Relaxed surfaces of Mn3InC (Pm-3m)

Miller indices refer to the conventional cell with roughly a = 3.9 Å. A slab's termination, or an adsorbate's site, needn't be the most stable one. Unless it was free, the lattice is the bulk crystal's, which may come from another functional.

A (100) slab (2 C, 2 In and 6 Mn atoms, net moment 2.2 μB), relaxed in RPBE with the first 5 atoms held:
10
Lattice="4.0981 0 0 0 4.0981 0 0 0 20.3495" pbc="T T F"
In 0 0 5.755
Mn 2.049 2.049 5.984
Mn 2.049 0 7.918
Mn 0 2.049 7.918
C 2.049 2.049 7.951
In 0 0 9.876
Mn 2.049 2.049 9.972
Mn 2.049 0 11.87
Mn 0 2.049 11.87
C 2.049 2.049 12.006

A (100) slab with H added as an adsorbate (4 C, 1 H, 4 In and 12 Mn atoms, net moment 2.5 μB), relaxed in RPBE with the first 10 atoms held:
21
Lattice="4.0981 4.0981 0 -4.0981 4.0981 0 0 0 20.3495" pbc="T T F"
In 0 0 5.755
In 0 4.098 5.755
Mn -2.049 2.049 5.984
Mn 2.049 2.049 5.984
Mn 0 2.049 7.918
Mn -2.049 4.098 7.918
Mn 2.049 4.098 7.918
Mn 0 6.147 7.918
C -2.049 2.049 7.951
C 2.049 2.049 7.951
In -0.003 4.101 9.811
Mn -2.057 2.057 9.968
Mn 2.044 2.055 9.959
In -4.09 4.09 9.976
Mn -0.031 2.136 11.878
Mn -1.919 4.141 11.912
Mn 1.962 4.129 11.878
Mn -0.043 6.017 11.912
C -2.078 2.078 12.004
C 2.015 2.083 11.995
H -0.295 4.393 12.675

A (100) slab with H added as an adsorbate (4 C, 1 H, 4 In and 12 Mn atoms, net moment 2.4 μB), relaxed in RPBE with the first 10 atoms held:
21
Lattice="4.0981 4.0981 0 -4.0981 4.0981 0 0 0 20.3495" pbc="T T F"
In 0 0 5.755
In 0 4.098 5.755
Mn -2.049 2.049 5.984
Mn 2.049 2.049 5.984
Mn 0 2.049 7.918
Mn -2.049 4.098 7.918
Mn 2.049 4.098 7.918
Mn 0 6.147 7.918
C -2.049 2.049 7.951
C 2.049 2.049 7.951
In -4.097 4.098 9.801
Mn -2.041 2.051 9.966
In -0.005 4.098 9.979
Mn -2.041 6.145 9.966
Mn 0.042 1.884 11.913
Mn -2.132 4.098 11.898
Mn 2.097 4.098 11.873
Mn 0.042 6.312 11.913
C -2.012 2.046 12.001
C -2.012 6.15 12.001
H -3.781 4.098 12.62

A (100) slab with H added as an adsorbate (4 C, 1 H, 4 In and 12 Mn atoms, net moment 2.5 μB), relaxed in RPBE with the first 10 atoms held:
21
Lattice="4.0981 4.0981 0 -4.0981 4.0981 0 0 0 20.3495" pbc="T T F"
In 0 0 5.755
In 0 4.098 5.755
Mn -2.049 2.049 5.984
Mn 2.049 2.049 5.984
Mn 0 2.049 7.918
Mn -2.049 4.098 7.918
Mn 2.049 4.098 7.918
Mn 0 6.147 7.918
C -2.049 2.049 7.951
C 2.049 2.049 7.951
In 0 0 9.789
Mn -2.049 2.049 9.967
Mn 2.049 2.049 9.967
In 0 4.098 9.984
Mn 0 1.929 11.897
Mn -2.17 4.098 11.897
Mn 2.17 4.098 11.897
Mn 0 6.268 11.897
C -2.049 2.049 12
C 2.049 2.049 12
H 0 0 12.55

A (100) slab with N added as an adsorbate (4 C, 4 In, 12 Mn and 1 N atoms, net moment 0.2 μB), relaxed in RPBE with the first 10 atoms held:
21
Lattice="4.0981 4.0981 0 -4.0981 4.0981 0 0 0 20.3495" pbc="T T F"
In 0 0 5.755
In 0 4.098 5.755
Mn -2.049 2.049 5.984
Mn 2.049 2.049 5.984
Mn 0 2.049 7.918
Mn -2.049 4.098 7.918
Mn 2.049 4.098 7.918
Mn 0 6.147 7.918
C -2.049 2.049 7.951
C 2.049 2.049 7.951
In 0 4.098 9.764
Mn -2.049 2.049 9.983
Mn 2.049 2.049 9.983
In 0 0 10.067
C -2.049 2.049 11.983
C 2.049 2.049 11.983
Mn 0 2.272 11.99
Mn -1.826 4.098 11.99
Mn 1.826 4.098 11.99
Mn 0 5.925 11.99
N 0 4.098 12.63
